Relaxed structures from a DFT study of a Si dangling bond (backed by three O) near the interface of SiO2 on Si0.75Ge0.25(001) strained to Si

They can include metastable forms and reference structures, such as a clean host or a free molecule. Learned potentials proposed many of the starting structures, and made any amorphous part.

A reaction's end (FGe20H6O69Si113, net moment 1 μB), relaxed in r2SCAN:
209
Lattice="10.8886 0 0 0 10.8886 0 0.5327 0.1803 30.2467" pbc="T T T"
O 8.336 2.723 0.243
O 2.825 8.21 0.154
Si 4.411 4.128 0.635
Si 1.663 7.119 0.596
Si 3.947 9.331 0.627
Si 1.294 1.29 0.707
Si 9.152 9.121 0.741
Si 7.257 1.579 0.754
Si 9.452 3.793 0.828
Si 7.463 7.393 0.754
Si 2.817 5.427 1.841
Si 5.59 8.214 1.938
Si 2.838 0.053 1.968
Si 5.692 2.782 2.05
Si 8.331 5.537 1.96
Si 0.103 8.22 1.965
Si 8.296 10.864 2.09
Si 0.054 2.618 2.171
Si 4.225 1.416 3.322
Si 1.507 4.081 3.312
Si 4.211 6.786 3.254
Si 1.479 9.568 3.341
Si 7.009 4.164 3.392
Si 9.708 6.819 3.371
Si 6.859 9.562 3.404
Si 9.619 1.29 3.514
Si 2.877 8.183 4.649
Si 2.882 2.771 4.705
Ge 5.54 5.457 4.738
Si 8.303 8.198 4.705
Ge 5.515 0.032 4.785
Si 8.318 2.768 4.775
Ge 0.146 5.421 4.754
Ge 0.13 10.833 4.836
Ge 1.526 1.407 6.146
Ge 1.542 6.844 6.124
Ge 6.95 6.85 6.14
Si 4.16 9.51 6.136
Ge 6.937 1.42 6.171
Si 4.197 4.088 6.151
Si 9.668 4.07 6.175
Si 9.616 9.487 6.185
Si 5.552 2.765 7.545
Si 8.307 5.439 7.517
Si 2.874 5.455 7.535
Si 5.548 8.202 7.524
Si 11.008 8.161 7.526
Si 2.848 10.882 7.527
Si 8.297 10.895 7.541
Si 11.02 2.735 7.554
Si 4.189 1.388 8.868
Si 9.642 1.377 8.913
Si 1.518 4.078 8.89
Si 6.952 4.091 8.896
Si 4.208 6.838 8.906
Si 9.655 6.799 8.877
Si 1.48 9.522 8.883
Si 6.92 9.543 8.89
Si 8.297 8.169 10.216
Si 2.884 2.745 10.267
Si 8.301 2.752 10.288
Ge 5.574 5.445 10.287
Ge 11.005 5.41 10.268
Si 2.851 8.206 10.271
Ge 5.527 10.916 10.267
Ge 10.996 10.865 10.293
Si 9.597 9.478 11.645
Ge 1.534 1.377 11.676
Ge 6.894 1.421 11.702
Si 4.22 4.074 11.692
Si 9.657 4.069 11.7
Ge 1.514 6.799 11.672
Ge 6.978 6.837 11.693
Si 4.165 9.572 11.679
Si 11.038 2.722 13.044
Si 10.936 8.108 13.009
Si 5.554 8.24 12.993
Si 8.226 10.828 12.988
Si 2.91 5.437 13.066
Si 8.334 5.435 13.093
Si 2.858 10.909 13.131
Si 5.536 2.786 13.16
Si 9.61 1.293 14.253
Si 1.418 9.438 14.315
Si 1.552 4.06 14.404
Si 4.266 6.891 14.37
Si 6.876 9.531 14.426
Si 6.976 4.138 14.502
Si 9.644 6.802 14.499
Si 4.183 1.421 14.558
Si 10.894 10.752 15.592
Si 8.372 2.653 15.702
Si 2.804 8.164 15.7
Ge 11.087 5.409 15.816
Ge 5.766 5.741 15.84
Si 8.26 8.216 15.802
Si 3.022 2.977 15.939
Ge 5.576 10.918 15.905
O 1.066 0.874 16.331
Si 10.074 3.615 16.985
Si 4.204 4.603 17.079
Si 1.811 6.576 17.116
Si 3.953 9.617 17.099
Si 9.407 9.752 17.088
Si 7.294 1.163 17.15
O 2.317 2.631 17.442
Si 0.812 2.01 17.458
Ge 6.925 7.181 17.499
O 3.024 5.608 17.647
O 8.367 10.908 17.649
H 3.023 10.543 17.802
H 9.642 3.984 18.345
O 5.007 3.977 18.351
O 1.098 7.217 18.431
O 9.985 8.966 18.41
O 6.795 2.01 18.455
Si 5.329 8.562 18.617
O 0.344 1.246 18.806
Si 6.311 3.408 19.108
O 7.538 4.476 19.146
O 9.582 6.408 19.161
Si 10.618 7.667 19.155
Si 8.001 6.029 19.373
O 5.939 9.842 19.47
O 4.735 7.528 19.757
Si 10.926 1.201 20.385
O 5.841 3.122 20.613
O 9.334 1.128 20.724
O 11.006 8.113 20.655
O 4.68 0.786 21.038
O 0.655 2.546 21.015
O 7.753 6.337 20.963
Si 5.651 10.388 20.974
O 0.714 10.734 20.97
O 3.257 2.939 21.248
Si 4.549 7.657 21.367
Si 4.732 2.341 21.48
Si 10.95 9.401 21.632
O 7.056 10.837 21.605
O 1.586 4.935 21.665
O 3.027 7.242 21.726
Si 1.8 3.327 21.82
O 4.914 9.185 21.783
Si 8.607 0.23 21.877
O 9.385 9.702 21.947
O 5.519 6.662 22.182
Si 7.022 6.12 22.402
Si 2.334 6.054 22.572
O 7.005 4.56 22.862
O 5.214 2.55 23.012
O 0.856 9.066 22.979
O 8.732 1.007 23.279
O 3.495 5.229 23.344
O 1.614 2.841 23.372
O 7.696 6.981 23.597
O 1.351 6.633 23.705
Si 6.219 3.522 23.839
H 1.129 1.424 24.016
H 2.05 3.34 24.081
Si 0.681 8.026 24.192
F 0.874 0.594 24.4
O 10.023 7.736 24.464
Si 8.094 1.228 24.739
O 7.209 2.583 24.695
O 5.366 4.396 24.904
Si 3.941 5.141 24.888
Si 8.584 7.231 24.93
O 7.191 10.816 25.137
O 2.766 4.223 25.545
O 4.047 6.602 25.548
O 1.36 8.567 25.535
O 8.718 5.827 25.746
O 9.3 1.464 25.781
O 7.969 8.385 25.896
O 5.449 8.845 25.939
Si 6.892 9.574 26.144
O 0.749 2.755 26.386
Si 4.547 7.688 26.647
Si 2.143 9.46 26.642
Si 10.159 2.265 26.879
Si 2.037 3.605 26.855
O 9.353 3.635 27.232
Si 8.968 5.212 27.225
O 3.258 8.429 27.294
O 3.11 2.647 27.585
O 6.931 10.205 27.643
O 5.286 4.176 27.653
O 1.646 4.835 27.815
O 5.402 6.856 27.755
O 1.082 9.973 27.768
O 10.182 6.059 27.919
O 5.369 1.468 27.966
O 10.376 1.232 28.114
O 7.602 5.388 28.065
Si 4.568 2.841 28.252
Si 6.019 5.47 28.33
Si 6.159 0.256 28.712
Si 0.581 5.57 28.782
Si 11.032 10.796 28.796
O 9.916 9.783 29.412
O 1.373 6.776 29.511
O 5.114 10.217 29.535
H 7.71 7.342 29.566
O 7.227 0.964 29.691
O 4.428 3.134 29.841
O 10.924 4.485 29.842
O 5.761 5.391 29.936
H 2.348 2.427 29.974
O 0.983 0.352 30.101

A reaction's end (FGe20H6O69Si113, net moment 1 μB), relaxed in r2SCAN:
209
Lattice="10.8886 0 0 0 10.8886 0 0.5327 0.1803 30.2467" pbc="T T T"
H 1.467 2.432 0.035
Si 1.757 0.988 0.114
O 2.847 8.191 0.166
O 8.375 2.694 0.255
Si 4.38 4.098 0.637
Si 1.678 7.1 0.596
Si 7.281 1.561 0.75
Si 9.134 9.084 0.745
Si 3.994 9.282 0.672
Si 9.495 3.757 0.838
Si 7.464 7.347 0.771
Si 2.82 5.415 1.86
Si 2.844 0.029 1.969
Si 5.696 2.761 2.03
Si 8.352 5.5 1.97
Si 0.102 8.198 1.953
Si 5.613 8.164 1.983
Si 8.301 10.838 2.091
Si 0.049 2.662 2.267
Si 4.229 1.406 3.312
Si 4.213 6.759 3.281
Si 1.465 9.556 3.327
Si 1.524 4.09 3.352
Si 7.012 4.135 3.388
Si 9.715 6.802 3.376
Si 6.87 9.548 3.422
Si 9.63 1.257 3.517
Si 2.875 8.18 4.649
Si 2.899 2.758 4.717
Si 8.316 8.184 4.717
Si 8.323 2.745 4.775
Ge 0.152 5.427 4.783
Ge 5.552 5.428 4.75
Ge 0.136 10.811 4.847
Ge 5.514 10.912 4.788
Ge 1.533 1.393 6.148
Ge 6.958 6.834 6.145
Ge 1.549 6.851 6.144
Si 4.161 9.501 6.139
Ge 6.936 1.408 6.18
Si 4.207 4.072 6.169
Si 9.671 4.054 6.176
Si 9.622 9.473 6.201
Si 2.881 5.449 7.543
Si 8.313 5.424 7.524
Si 5.552 8.191 7.524
Si 11.014 8.159 7.548
Si 2.853 10.872 7.534
Si 8.3 10.884 7.548
Si 0.137 2.723 7.555
Si 5.558 2.753 7.562
Si 4.191 1.377 8.878
Si 9.647 1.369 8.918
Si 1.522 4.069 8.893
Si 6.959 4.082 8.907
Si 4.216 6.83 8.913
Si 9.66 6.787 8.886
Si 1.487 9.519 8.898
Si 6.923 9.531 8.894
Si 8.301 8.159 10.222
Si 2.888 2.738 10.274
Si 8.309 2.744 10.296
Ge 5.581 5.438 10.296
Ge 11.012 5.399 10.275
Si 2.859 8.199 10.279
Ge 5.532 10.905 10.273
Ge 11.002 10.863 10.303
Si 9.6 9.472 11.647
Ge 1.538 1.374 11.687
Ge 6.897 1.414 11.705
Si 4.224 4.067 11.697
Si 9.663 4.062 11.71
Ge 1.52 6.79 11.676
Ge 6.983 6.832 11.703
Si 4.172 9.566 11.689
Si 10.941 8.102 13.008
Si 5.561 8.235 13.003
Si 8.227 10.822 12.989
Si 11.043 2.719 13.057
Si 2.916 5.431 13.072
Si 8.341 5.43 13.101
Si 2.863 10.905 13.139
Si 5.542 2.781 13.164
Si 9.607 1.288 14.255
Si 1.421 9.43 14.316
Si 1.559 4.058 14.415
Si 4.271 6.886 14.377
Si 6.883 9.528 14.434
Si 6.98 4.135 14.508
Si 9.652 6.801 14.502
Si 4.188 1.42 14.565
Si 10.9 10.752 15.587
Si 8.376 2.651 15.707
Si 2.805 8.158 15.703
Ge 11.094 5.413 15.824
Ge 5.774 5.742 15.847
Si 8.277 8.221 15.806
Ge 5.581 10.918 15.91
Si 3.029 2.974 15.951
O 1.078 0.894 16.289
Si 10.079 3.618 16.986
Si 4.21 4.605 17.086
Si 1.816 6.577 17.13
Si 3.955 9.612 17.095
Si 9.422 9.759 17.099
Si 7.3 1.163 17.159
Si 0.812 2.004 17.441
O 2.32 2.622 17.451
Ge 6.944 7.184 17.502
O 3.031 5.609 17.656
O 8.371 10.906 17.656
H 3.026 10.536 17.803
H 9.653 3.983 18.349
O 5.021 3.982 18.353
O 1.108 7.219 18.448
O 9.996 8.971 18.421
O 6.804 2.012 18.462
Si 5.344 8.57 18.609
O 11.198 1.197 18.752
Si 6.323 3.414 19.114
O 7.552 4.48 19.149
O 9.593 6.424 19.2
Si 10.634 7.68 19.176
Si 8.011 6.033 19.385
O 5.93 9.873 19.445
O 4.776 7.538 19.763
Si 10.912 1.254 20.339
O 5.847 3.132 20.616
O 9.322 1.201 20.702
O 11.039 8.154 20.669
O 0.66 2.635 20.853
Si 5.627 10.438 20.939
O 4.633 0.818 20.994
O 7.74 6.333 20.972
O 0.692 10.802 20.976
O 3.247 3.003 21.212
Si 4.567 7.694 21.368
Si 4.699 2.37 21.455
O 1.581 4.998 21.599
Si 10.92 9.463 21.613
O 7.024 10.927 21.557
O 3.039 7.294 21.706
Si 8.581 0.281 21.826
Si 1.767 3.377 21.759
O 4.922 9.229 21.767
O 9.337 9.737 21.853
O 5.525 6.712 22.214
Si 7.014 6.125 22.413
Si 2.325 6.097 22.525
O 6.967 4.567 22.873
O 5.175 2.551 22.994
O 0.763 9.188 23.018
O 8.72 0.998 23.259
O 1.493 2.85 23.257
O 3.47 5.269 23.318
O 1.335 6.71 23.639
O 7.726 6.968 23.601
Si 6.176 3.516 23.832
H 1.958 3.236 24.007
Si 0.664 8.074 24.177
O 10.029 7.751 24.519
Si 8.066 1.22 24.712
O 7.171 2.568 24.677
O 5.314 4.382 24.898
Si 3.893 5.139 24.862
Si 8.585 7.223 24.948
O 7.179 10.799 25.122
O 2.707 4.229 25.501
O 1.389 8.622 25.497
O 4.009 6.591 25.55
O 9.298 1.46 25.729
O 8.722 5.82 25.764
O 7.951 8.373 25.904
O 5.435 8.823 25.953
Si 6.876 9.564 26.139
F 2.837 10.678 26.107
O 0.734 2.707 26.384
Si 4.533 7.661 26.649
Si 2.114 9.403 26.693
Si 2.015 3.591 26.815
Si 10.134 2.243 26.859
O 9.341 3.615 27.232
Si 8.961 5.196 27.241
O 3.247 8.413 27.301
O 3.11 2.658 27.533
O 6.932 10.204 27.631
O 5.305 4.124 27.669
O 1.62 4.817 27.783
O 5.377 6.815 27.753
O 1.046 9.919 27.778
O 5.347 1.432 28.012
O 10.171 6.038 27.95
O 10.317 1.167 28.065
O 7.593 5.375 28.075
Si 4.541 2.81 28.256
Si 6.008 5.435 28.334
Si 6.179 0.233 28.731
Si 0.589 5.548 28.785
Si 10.966 10.749 28.782
H 3.151 0.779 29.22
O 9.865 9.735 29.404
O 1.401 6.75 29.502
H 7.684 7.31 29.587
O 5.211 10.15 29.594
O 7.268 0.965 29.669
O 4.336 3.123 29.844
O 10.958 4.462 29.855
O 5.736 5.355 29.937
O 0.888 0.352 30.092

A reaction's end (FGe20H6O69Si113, net moment 1 μB), relaxed in r2SCAN:
209
Lattice="10.8886 0 0 0 10.8886 0 0.5327 0.1803 30.2467" pbc="T T T"
O 2.822 8.211 0.147
O 8.332 2.722 0.256
Si 4.42 4.125 0.625
Si 1.665 7.112 0.589
Si 3.947 9.33 0.624
Si 1.298 1.309 0.717
Si 9.156 9.117 0.749
Si 7.256 1.578 0.77
Si 7.463 7.391 0.758
Si 9.438 3.797 0.852
Si 2.822 5.422 1.835
Si 5.588 8.214 1.94
Si 2.838 0.054 1.968
Si 8.321 5.54 1.979
Si 0.107 8.212 1.966
Si 5.691 2.786 2.057
Si 8.299 10.861 2.098
Si 0.048 2.62 2.184
Si 4.224 1.417 3.325
Si 1.51 4.083 3.315
Si 4.21 6.783 3.254
Si 1.48 9.566 3.34
Si 7.003 4.164 3.407
Si 9.708 6.819 3.379
Si 6.859 9.56 3.408
Si 9.618 1.287 3.524
Si 2.878 8.181 4.65
Si 2.882 2.771 4.709
Ge 5.535 5.458 4.747
Si 8.303 8.198 4.712
Ge 5.515 0.033 4.788
Si 8.316 2.766 4.784
Ge 0.148 5.421 4.759
Ge 0.132 10.829 4.841
Ge 1.526 1.405 6.15
Ge 1.543 6.845 6.129
Ge 6.95 6.85 6.146
Si 4.16 9.509 6.138
Ge 6.936 1.419 6.178
Si 4.194 4.088 6.158
Si 9.67 4.069 6.18
Si 9.616 9.487 6.192
Si 8.308 5.438 7.521
Si 2.873 5.456 7.542
Si 5.548 8.203 7.528
Si 11.009 8.161 7.532
Si 2.849 10.881 7.53
Si 8.298 10.895 7.547
Si 11.02 2.733 7.558
Si 5.551 2.766 7.551
Si 4.188 1.388 8.872
Si 9.643 1.378 8.918
Si 1.518 4.077 8.895
Si 6.953 4.092 8.901
Si 4.209 6.838 8.911
Si 9.656 6.798 8.882
Si 1.482 9.522 8.888
Si 6.92 9.543 8.895
Si 8.298 8.169 10.22
Si 2.885 2.745 10.272
Si 8.302 2.753 10.294
Ge 5.575 5.446 10.293
Ge 11.005 5.409 10.273
Si 2.853 8.207 10.276
Ge 5.527 10.916 10.27
Ge 10.998 10.866 10.298
Si 9.597 9.478 11.647
Ge 1.535 1.378 11.682
Ge 6.892 1.421 11.704
Si 4.221 4.074 11.696
Si 9.658 4.069 11.707
Ge 1.515 6.797 11.675
Ge 6.98 6.838 11.699
Si 4.167 9.574 11.685
Si 10.937 8.107 13.009
Si 5.558 8.242 12.999
Si 8.223 10.828 12.988
Si 11.039 2.722 13.052
Si 2.911 5.436 13.071
Si 8.336 5.436 13.099
Si 2.859 10.91 13.137
Si 5.537 2.786 13.164
Si 9.604 1.292 14.253
Si 1.419 9.435 14.316
Si 1.554 4.061 14.413
Si 4.27 6.891 14.372
Si 6.88 9.533 14.434
Si 6.978 4.138 14.505
Si 9.647 6.804 14.504
Si 4.184 1.424 14.564
Si 10.896 10.755 15.587
Si 8.374 2.655 15.706
Si 2.806 8.164 15.7
Ge 11.089 5.413 15.823
Ge 5.77 5.742 15.842
Si 8.272 8.224 15.81
Ge 5.579 10.923 15.91
Si 3.023 2.975 15.951
O 1.073 0.9 16.285
Si 10.076 3.619 16.99
Si 4.206 4.607 17.082
Si 1.815 6.581 17.122
Si 3.958 9.616 17.097
Si 9.419 9.763 17.103
Si 7.297 1.168 17.16
Si 0.809 2.002 17.445
O 2.316 2.623 17.452
Ge 6.939 7.179 17.502
O 3.027 5.611 17.65
O 8.368 10.911 17.657
H 3.026 10.538 17.804
H 9.64 3.985 18.349
O 5.017 3.987 18.35
O 1.108 7.228 18.437
O 9.993 8.976 18.427
O 6.802 2.018 18.463
Si 5.335 8.558 18.612
O 11.199 1.181 18.75
Si 6.312 3.415 19.119
O 7.541 4.483 19.17
O 9.597 6.423 19.187
Si 10.636 7.681 19.172
Si 8.014 6.036 19.385
O 5.939 9.84 19.467
O 4.737 7.523 19.747
Si 10.918 1.23 20.339
O 5.819 3.124 20.613
O 9.328 1.154 20.703
O 11.05 8.144 20.666
O 0.661 2.613 20.853
O 4.675 0.779 21.04
O 7.762 6.357 20.971
Si 5.646 10.384 20.971
O 0.715 10.787 20.981
O 3.244 2.909 21.309
Si 4.545 7.645 21.357
Si 4.728 2.332 21.496
Si 10.957 9.444 21.622
O 7.052 10.844 21.595
O 1.573 4.927 21.654
O 3.023 7.23 21.709
Si 8.603 0.245 21.847
Si 1.759 3.309 21.813
O 4.915 9.174 21.777
O 9.382 9.716 21.903
O 5.515 6.649 22.169
Si 7.019 6.119 22.399
Si 2.33 6.035 22.558
O 7.025 4.559 22.853
O 5.257 2.531 23.013
O 0.827 9.159 23.016
O 8.745 1 23.261
O 1.458 2.861 23.33
O 3.494 5.238 23.341
O 7.673 6.988 23.603
O 1.342 6.671 23.663
H 2.05 2.288 23.83
Si 6.239 3.523 23.837
Si 0.66 8.038 24.164
O 10.006 7.749 24.439
Si 8.121 1.239 24.725
O 7.248 2.6 24.698
F 3.173 1.157 24.843
O 5.383 4.407 24.888
Si 3.95 5.145 24.877
Si 8.574 7.233 24.923
O 7.222 10.832 25.149
H 2.925 0.441 25.413
O 4.093 6.637 25.493
O 1.327 8.573 25.53
O 2.815 4.294 25.626
O 9.366 1.452 25.734
O 8.727 5.833 25.738
O 7.975 8.388 25.901
O 5.46 8.883 25.953
Si 6.916 9.591 26.152
O 0.789 2.707 26.38
Si 4.578 7.688 26.618
Si 2.113 9.401 26.665
Si 2.061 3.591 26.847
Si 10.186 2.264 26.857
O 9.376 3.632 27.202
Si 8.98 5.208 27.212
O 3.273 8.428 27.268
O 3.119 2.622 27.595
O 5.301 4.162 27.645
O 5.413 6.848 27.732
O 6.963 10.207 27.657
O 1.099 9.984 27.776
O 1.623 4.775 27.852
O 10.191 6.054 27.912
O 5.384 1.455 27.959
O 10.364 1.222 28.097
O 7.614 5.376 28.053
Si 4.581 2.829 28.244
Si 6.029 5.46 28.315
Si 6.171 0.252 28.719
Si 0.578 5.556 28.791
Si 11.03 10.81 28.805
O 9.932 9.781 29.417
O 1.382 6.771 29.497
O 5.119 10.207 29.528
H 7.717 7.332 29.57
O 7.226 0.961 29.708
O 4.453 3.121 29.836
O 10.9 4.509 29.872
O 5.764 5.391 29.921
H 2.36 2.457 30
O 0.992 0.38 30.091

A reaction's end (FGe20H6O69Si113, net moment 1 μB), relaxed in r2SCAN:
209
Lattice="10.8886 0 0 0 10.8886 0 0.5327 0.1803 30.2467" pbc="T T T"
O 8.334 2.71 0.243
O 2.82 8.199 0.152
Si 4.412 4.117 0.64
Si 1.663 7.103 0.596
Si 3.942 9.321 0.628
Si 1.293 1.281 0.71
Si 9.15 9.106 0.748
Si 7.255 1.566 0.758
Si 9.451 3.779 0.831
Si 7.46 7.38 0.757
Si 2.819 5.417 1.846
Si 5.587 8.205 1.939
Si 2.835 0.041 1.971
Si 8.33 5.525 1.963
Si 0.103 8.205 1.966
Si 5.691 2.771 2.053
Si 8.296 10.852 2.093
Si 0.052 2.607 2.175
Si 4.223 1.406 3.325
Si 1.506 4.071 3.315
Si 4.21 6.778 3.257
Si 1.477 9.556 3.343
Si 7.008 4.153 3.395
Si 9.707 6.807 3.374
Si 6.857 9.553 3.406
Si 9.618 1.279 3.518
Si 2.882 2.762 4.708
Ge 5.54 5.448 4.74
Si 2.877 8.174 4.652
Si 8.303 8.188 4.707
Si 8.318 2.758 4.779
Ge 0.146 5.411 4.758
Ge 0.13 10.822 4.839
Ge 5.515 10.912 4.788
Ge 1.525 1.398 6.148
Ge 1.542 6.836 6.127
Ge 6.95 6.842 6.143
Si 4.16 9.502 6.139
Ge 6.936 1.412 6.174
Si 4.197 4.081 6.154
Si 9.668 4.061 6.178
Si 9.615 9.479 6.188
Si 5.552 2.759 7.548
Si 2.874 5.448 7.539
Si 8.308 5.432 7.52
Si 5.549 8.195 7.526
Si 11.009 8.155 7.529
Si 2.849 10.875 7.53
Si 8.297 10.888 7.544
Si 0.132 2.727 7.556
Si 4.189 1.383 8.87
Si 9.643 1.371 8.916
Si 1.518 4.071 8.893
Si 6.953 4.086 8.899
Si 4.209 6.832 8.909
Si 9.656 6.793 8.88
Si 1.481 9.516 8.886
Si 6.92 9.537 8.893
Si 8.299 8.164 10.219
Si 2.886 2.741 10.27
Si 8.303 2.748 10.291
Ge 5.576 5.44 10.29
Ge 11.007 5.405 10.271
Si 2.853 8.202 10.274
Ge 5.528 10.912 10.269
Ge 10.998 10.861 10.295
Si 9.598 9.475 11.646
Ge 1.536 1.373 11.68
Ge 6.893 1.418 11.703
Si 4.221 4.07 11.694
Si 9.659 4.065 11.704
Ge 1.516 6.794 11.673
Ge 6.98 6.834 11.697
Si 4.167 9.569 11.682
Si 11.041 2.72 13.049
Si 10.939 8.105 13.008
Si 5.558 8.238 12.997
Si 8.225 10.825 12.987
Si 2.913 5.434 13.069
Si 8.337 5.433 13.097
Si 2.861 10.906 13.135
Si 5.538 2.784 13.163
Si 9.607 1.291 14.251
Si 1.421 9.433 14.316
Si 1.556 4.059 14.409
Si 4.27 6.888 14.373
Si 6.879 9.53 14.43
Si 6.978 4.138 14.505
Si 9.648 6.802 14.5
Si 4.185 1.421 14.563
Si 10.898 10.754 15.587
Si 8.375 2.653 15.703
Si 2.808 8.162 15.702
Ge 11.091 5.413 15.818
Ge 5.77 5.743 15.845
Si 8.271 8.221 15.804
Si 3.026 2.975 15.947
Ge 5.579 10.919 15.909
O 1.073 0.891 16.3
Si 10.077 3.619 16.983
Si 4.209 4.604 17.084
Si 1.816 6.577 17.121
Si 3.956 9.614 17.101
Si 9.417 9.76 17.094
Si 7.299 1.165 17.155
Si 0.81 2.008 17.446
O 2.318 2.626 17.448
Ge 6.937 7.187 17.503
O 3.029 5.608 17.652
O 8.37 10.909 17.652
H 3.024 10.54 17.801
H 9.648 3.987 18.345
O 5.018 3.981 18.353
O 1.107 7.222 18.437
O 9.994 8.972 18.415
O 6.804 2.015 18.458
Si 5.342 8.573 18.62
O 11.202 1.212 18.766
Si 6.322 3.415 19.112
O 7.55 4.483 19.146
O 9.593 6.423 19.186
Si 10.633 7.679 19.166
Si 8.011 6.036 19.379
O 5.938 9.868 19.46
O 4.767 7.542 19.772
Si 10.924 1.251 20.354
O 5.852 3.131 20.616
O 9.335 1.195 20.725
O 11.04 8.148 20.658
O 0.674 2.624 20.883
O 4.653 0.812 21.016
O 7.749 6.341 20.967
Si 5.643 10.429 20.958
O 0.705 10.791 20.975
O 3.261 2.994 21.235
Si 4.572 7.688 21.381
Si 4.718 2.367 21.469
O 1.595 4.991 21.622
Si 10.935 9.45 21.61
O 7.043 10.914 21.578
O 3.047 7.287 21.734
Si 8.599 0.272 21.849
Si 1.783 3.371 21.783
O 4.937 9.22 21.784
O 9.357 9.729 21.872
O 5.533 6.697 22.212
Si 7.03 6.129 22.41
Si 2.336 6.088 22.553
O 7 4.57 22.871
O 5.207 2.555 23.003
O 0.795 9.159 23.002
O 8.743 0.985 23.284
O 1.512 2.852 23.285
O 3.478 5.257 23.346
O 7.736 6.983 23.593
O 1.344 6.696 23.669
Si 6.209 3.523 23.835
H 1.986 3.232 24.032
Si 0.677 8.072 24.184
H 0.711 0.548 24.456
O 10.037 7.766 24.523
Si 8.085 1.22 24.733
O 7.205 2.578 24.683
O 5.352 4.394 24.899
Si 3.921 5.13 24.885
Si 8.592 7.234 24.944
O 7.181 10.81 25.138
O 2.758 4.202 25.54
O 1.399 8.638 25.499
O 4.025 6.584 25.57
O 9.302 1.448 25.771
O 8.725 5.826 25.752
O 7.954 8.379 25.905
O 5.437 8.83 25.944
Si 6.876 9.568 26.145
F 2.884 10.677 26.096
O 0.75 2.711 26.386
Si 4.543 7.671 26.654
Si 2.135 9.42 26.687
Si 2.031 3.581 26.843
Si 10.153 2.251 26.878
O 9.355 3.625 27.228
Si 8.966 5.203 27.228
O 3.254 8.418 27.302
O 3.103 2.641 27.596
O 6.919 10.199 27.644
O 5.279 4.171 27.656
O 1.623 4.814 27.797
O 5.397 6.849 27.767
O 1.082 9.96 27.774
O 10.174 6.05 27.933
O 5.369 1.467 27.972
O 10.359 1.206 28.108
O 7.597 5.375 28.061
Si 4.561 2.836 28.255
Si 6.016 5.459 28.334
Si 6.15 0.25 28.715
Si 0.579 5.55 28.783
Si 11.025 10.783 28.802
O 9.918 9.763 29.415
O 1.381 6.753 29.507
O 5.102 10.21 29.534
H 7.711 7.331 29.568
O 7.223 0.946 29.697
O 4.425 3.128 29.846
O 10.926 4.467 29.846
O 5.764 5.38 29.941
H 2.349 2.418 29.98
O 0.982 0.346 30.097
